Relaxed point defects in BiSbSe3 (Pnma)

Each is one defect in a periodic cell, named by the atoms that it adds and removes. Nearby atoms may have rearranged, and its site needn't be the most stable one. Unless it was free, the lattice is the bulk crystal's, which may come from another functional.

One Se vacancy (Bi12Sb12Se35), relaxed in HSE06+D3(BJ):
59
Lattice="0 0 11.3801 11.4391 0 11.3801 0 11.9916 11.3801" pbc="T T T"
Bi 0.16 0.999 1.911
Se 2.528 0.999 3.555
Sb 1.742 3.035 5.224
Se 0.637 0.999 7.191
Se 0.601 5 7.192
Se 3.247 2.934 9.034
Se 6.36 0.999 9.919
Sb 3.918 0.999 10.795
Sb 3.969 5.004 10.785
Sb 7.453 3.057 11.881
Se 1.525 3.013 12.017
Se 1.485 6.995 12.021
Se 1.525 10.977 12.017
Se 4.997 6.995 12.782
Se 5.052 3.003 12.852
Bi 0.049 5.002 13.305
Bi 0.049 8.988 13.305
Se 8.154 0.999 13.595
Se 8.127 5.034 13.583
Se 2.42 5 14.84
Se 2.42 8.99 14.84
Bi 5.812 0.999 14.991
Bi 5.765 4.994 15.166
Bi 5.765 8.996 15.166
Se 10.798 3.001 15.605
Se 7.187 2.972 16.388
Se 7.222 6.995 16.409
Sb 1.75 6.995 16.576
Sb 1.742 10.955 16.604
Sb 9.676 0.999 17.594
Sb 9.641 4.986 17.599
Se 4.22 4.923 17.703
Se 4.22 9.067 17.703
Se 0.601 8.99 18.572
Bi 5.636 2.717 18.892
Bi 5.62 6.995 18.883
Bi 5.636 11.273 18.892
Se 8.94 2.975 19.328
Se 8.962 6.995 19.321
Se 3.247 11.057 20.414
Se 3.236 6.995 20.469
Bi 11.347 2.993 20.874
Bi 11.342 6.995 20.875
Se 6.362 4.982 21.215
Se 6.362 9.008 21.215
Se 9.912 4.989 22.125
Se 9.912 9.001 22.125
Se 9.94 0.999 22.191
Sb 3.969 8.987 22.165
Sb 7.386 6.995 23.13
Sb 7.453 10.933 23.261
Se 5.052 10.987 24.233
Se 8.127 8.956 24.963
Se 10.778 6.995 26.978
Se 10.798 10.989 26.985
Se 7.187 11.018 27.768
Sb 9.641 9.004 28.979
Se 8.94 11.015 30.708
Bi 11.347 10.997 32.254
